Relaxed surfaces of Ac2O3 (R-3c)

Miller indices refer to the conventional cell with roughly a = 6.4 Å, c = 16.7 Å. A slab's termination, or an adsorbate's site, needn't be the most stable one. Unless it was free, the lattice is the bulk crystal's, which may come from another functional.

A (01-12) slab (12 Ac and 18 O atoms), relaxed in r2SCAN:
30
Lattice="6.4699 0 0 0 6.5539 0 0 0 27.6021" pbc="T T F"
O 4.264 0.958 8.101
O 5.44 4.235 8.101
Ac 6.384 2.013 8.178
Ac 3.32 5.29 8.178
O 1.417 0.229 9.131
O 1.818 3.506 9.131
Ac 3.209 1.712 10.196
Ac 0.026 4.989 10.196
O 5.647 2.401 10.454
O 4.058 5.678 10.454
O 2.325 1.105 12.484
O 0.91 4.382 12.484
Ac 0.006 1.999 12.759
Ac 3.229 5.276 12.759
O 5.059 0.209 13.801
O 4.645 3.486 13.801
Ac 3.229 1.695 14.843
Ac 0.006 4.972 14.843
O 0.91 2.589 15.118
O 2.325 5.866 15.118
O 4.058 1.293 17.148
O 5.647 4.57 17.148
Ac 0.026 1.982 17.406
Ac 3.209 5.259 17.406
O 1.417 0.188 18.472
O 1.818 3.465 18.472
Ac 3.32 1.681 19.424
Ac 6.384 4.958 19.424
O 5.44 2.737 19.501
O 4.264 6.014 19.501

A (10-14) slab (32 Ac and 48 O atoms), relaxed in r2SCAN:
80
Lattice="11.2549 0 0 3.8164 10.588 0 0 0 28.9056" pbc="T T F"
O 2.149 3.153 8.542
O 13.698 6.85 8.605
O 6.19 5.396 9.027
O 10.073 0.259 9.125
O 10.212 7.639 9.054
O 3.905 1.052 9.238
Ac 1.405 0.952 9.303
Ac 4.59 3.352 9.324
Ac 12.5 8.747 9.347
Ac 8.537 5.955 9.475
Ac 12.439 4.962 9.566
Ac 8.503 1.901 9.826
Ac 4.585 7.114 9.808
Ac 8.634 9.616 9.93
O 9.78 4.015 10.075
O 6.016 9.227 10.21
O 10.921 10.467 10.344
O 3.379 4.922 10.629
O 6.347 2.801 11.116
O 1.095 2.196 11.272
O 13.878 8.114 11.292
O 8.309 7.341 11.355
O 11.826 5.518 12.023
O 9.064 1.499 12.077
O 5.23 6.634 12.208
O 8.278 10.439 12.26
Ac 10.607 3.425 12.606
Ac 6.702 0.789 12.725
Ac 6.615 8.588 12.747
Ac 2.884 1.888 12.95
Ac 6.515 4.6 12.932
Ac 2.898 6.046 12.866
Ac 14.128 9.99 12.921
Ac 10.254 7.231 13.003
O 4.106 3.997 13.625
O 8.964 5.03 13.613
O 11.591 9.326 13.623
O 5.222 10.452 13.615
O 12.258 2.864 14.387
O 3.118 7.988 14.435
O 6.63 2.499 14.519
O 8.331 7.963 14.471
O 9.924 0.333 15.293
O 3.527 1.365 15.281
O 6.227 5.499 15.291
O 11.114 6.625 15.283
Ac 12.451 8.719 15.902
Ac 1.118 0.762 15.974
Ac 4.749 3.474 15.956
Ac 8.577 5.96 15.985
Ac 8.551 9.904 16.04
Ac 12.186 4.574 16.18
Ac 4.835 7.363 16.158
Ac 8.281 1.937 16.3
O 3.171 5.512 16.645
O 6.219 9.316 16.698
O 9.823 3.863 16.828
O 10.878 10.433 16.883
O 6.538 3.166 17.634
O 8.826 7.836 17.614
O 3.14 8.61 17.551
O 1.285 2.562 17.79
O 4.254 0.441 18.277
O 11.783 5.483 18.562
O 5.433 6.724 18.695
O 9.108 1.348 18.831
Ac 2.815 6.335 18.975
Ac 10.385 3.461 19.08
Ac 6.865 8.837 19.097
Ac 6.449 0.4 19.339
Ac 14.167 9.995 19.431
Ac 3.042 2.011 19.582
Ac 6.228 4.411 19.603
Ac 10.204 7.203 19.558
O 3.728 4.31 19.668
O 8.814 5.103 19.78
O 12.492 8.311 19.852
O 5.259 10.554 19.878
O 9.006 9.1 20.301
O 5.484 2.21 20.364

A (0001) slab (12 Ac and 18 O atoms), relaxed in r2SCAN:
30
Lattice="6.4699 0 0 -3.2349 5.6031 0 0 0 31.0246" pbc="T T F"
Ac 0 0 8.001
O 4.444 0.121 8.974
O 1.118 1.694 8.974
O 4.143 3.788 8.974
Ac 0 3.735 9.896
Ac 3.235 1.868 10.463
O -1.04 2.206 11.615
O 1.845 3.599 11.615
O -0.804 5.401 11.615
Ac 0 0 12.403
Ac 0 3.735 13.454
O 0.845 1.559 14.238
O -2.308 4.092 14.238
O 1.463 5.556 14.238
Ac 3.235 1.868 14.944
Ac 0 0 16.08
O 2.39 0.309 16.786
O 5.007 1.915 16.786
O 2.308 3.379 16.786
Ac 0 3.735 17.571
Ac 3.235 1.868 18.621
O 0.804 2.07 19.41
O -1.845 3.872 19.41
O 1.04 5.265 19.41
Ac 0 0 20.561
Ac 0 3.735 21.129
O 2.117 0.174 22.051
O 5.261 1.747 22.051
O 2.327 3.683 22.051
Ac 3.235 1.868 23.023

A (01-12) slab (20 Ac and 30 O atoms), relaxed in r2SCAN with the first 18 atoms held:
50
Lattice="6.4699 0 0 0 6.5539 0 0 0 36.81" pbc="T T F"
Ac 3.235 1.697 14.834
Ac 0 4.974 14.834
O 0.911 2.586 15.098
O 2.324 5.863 15.098
O 4.146 1.192 17.108
O 5.558 4.469 17.108
Ac 0 2.08 17.372
Ac 3.235 5.357 17.372
O 1.412 0.292 18.405
O 1.823 3.569 18.405
Ac 3.235 1.781 19.438
Ac 0 5.058 19.438
O 5.558 2.669 19.702
O 4.146 5.946 19.702
O 2.324 1.275 21.712
O 0.911 4.552 21.712
Ac 0 2.164 21.976
Ac 3.235 5.441 21.976
O 4.264 0.958 8.092
O 5.44 4.235 8.092
Ac 6.385 2.014 8.168
Ac 3.32 5.291 8.168
O 1.418 0.229 9.124
O 1.817 3.506 9.124
Ac 3.211 1.712 10.188
Ac 0.024 4.989 10.188
O 5.647 2.402 10.443
O 4.058 5.679 10.443
O 2.333 1.108 12.479
O 0.902 4.385 12.479
Ac 0.008 1.996 12.747
Ac 3.227 5.273 12.747
O 5.057 0.204 13.783
O 4.648 3.481 13.783
O 5.057 0.38 23.027
O 4.648 3.657 23.027
Ac 3.227 1.866 24.063
Ac 0.008 5.143 24.063
O 0.902 2.754 24.331
O 2.333 6.031 24.331
O 4.058 1.459 26.367
O 5.647 4.736 26.367
Ac 0.024 2.149 26.622
Ac 3.211 5.426 26.622
O 1.418 0.355 27.686
O 1.817 3.632 27.686
Ac 3.32 1.847 28.642
Ac 6.385 5.124 28.642
O 5.44 2.903 28.718
O 4.264 6.18 28.718
